Relaxed crystal structures

CaLuHfN3 (P3112), relaxed in r2SCAN:
{"group": "P3_112", "cell": {"a": 5.791, "c": 8.095}, "sites": [["Hf", "3a", 0.1071, 0.8929, "1/3"], ["Ca", "3a", 0.4405, 0.5595, "1/3"], ["Lu", "3a", 0.7753, 0.2247, "1/3"], ["N", "3b", 0.0885, 0.9115, "5/6"], ["N", "3b", 0.4561, 0.5439, "5/6"], ["N", "3b", 0.7899, 0.2101, "5/6"]]}

Li24Hf12AsN23 (R3), relaxed in r2SCAN:
{"group": "R3", "cell": {"a": 11.321, "c": 16.608}, "sites": [["As", "3a", 0, 0, 0.0942], ["N", "3a", "2/3", "1/3", 0.0723], ["N", "3a", "1/3", "2/3", 0.074], ["N", "9b", 0.1694, 0.8312, 0.0726], ["N", "9b", 0.8302, 0.1693, 0.0716], ["N", "9b", 0.5001, 0.001, 0.0735], ["N", "9b", 0.833, -0.0004, 0.9262], ["N", "9b", 0.335, 0.0003, 0.9266], ["N", "9b", 0.6664, 0.1667, 0.9265], ["N", "9b", 0.5023, 0.8355, 0.9308], ["Hf", "9b", 0.1746, 0.0017, 0.9948], ["Hf", "9b", 0.6643, -0.001, -0.0014], ["Hf", "9b", 0.3333, 0.8338, 0.0036], ["Hf", "9b", 0.5008, 0.1688, 0.0006], ["Li", "3a", 0, 0, 0.2245], ["Li", "3a", "2/3", "1/3", 0.2071], ["Li", "3a", "1/3", "2/3", 0.2067], ["Li", "9b", 0.1715, 0.8369, 0.2088], ["Li", "9b", 0.8369, 0.1682, 0.2073], ["Li", "9b", 0.4998, -0.0027, 0.2047], ["Li", "9b", 0.8072, -0.0018, 0.1313], ["Li", "9b", 0.3327, 0.0014, 0.126], ["Li", "9b", 0.6667, 0.1672, 0.1264], ["Li", "9b", 0.5009, 0.8327, 0.1273]]}

Li7MgScHf6N12 (C2), relaxed in r2SCAN:
{"group": "C2", "cell": {"a": 5.566, "b": 9.64, "c": 10.755, "beta": 99.93}, "sites": [["Sc", "2a", 0, 0, 0], ["Li", "2a", 0, 0.3333, 0], ["Mg", "2a", 0, 0.6667, 0], ["N", "4c", 0.7187, 1.0037, 0.1295], ["N", "4c", 0.6998, 0.3359, 0.1294], ["N", "4c", 0.711, 0.6604, 0.1295], ["Hf", "4c", 0.4156, -0.0007, 0.2428], ["Hf", "4c", 0.4126, 0.333, 0.2428], ["Hf", "4c", 0.4147, 0.6677, 0.2428], ["N", "4c", 0.1195, 0, 0.3582], ["N", "4c", 0.1187, 0.3333, 0.3562], ["N", "4c", 0.1189, 0.6668, 0.3569], ["Li", "4c", 0.1853, 0.0006, 0.5604], ["Li", "4c", 0.1884, 0.3338, 0.5601], ["Li", "4c", 0.1866, 0.6656, 0.5603]]}

Li2Mg2Hf3N6 (C2/m), relaxed in r2SCAN:
{"group": "C2/m", "cell": {"a": 16.867, "b": 3.237, "c": 5.462, "beta": 93.86}, "sites": [["Hf", "2a", 0, 0, 0], ["Hf", "4i", 0.3336, 0, -0.0129], ["N", "4i", 0.1187, 0, 0.2094], ["N", "4i", 0.4462, 0, 0.2153], ["N", "4i", 0.7831, 0, 0.231], ["Mg", "4i", 0.0971, 0, 0.5695], ["Li", "4i", 0.7681, 0, 0.6231]]}
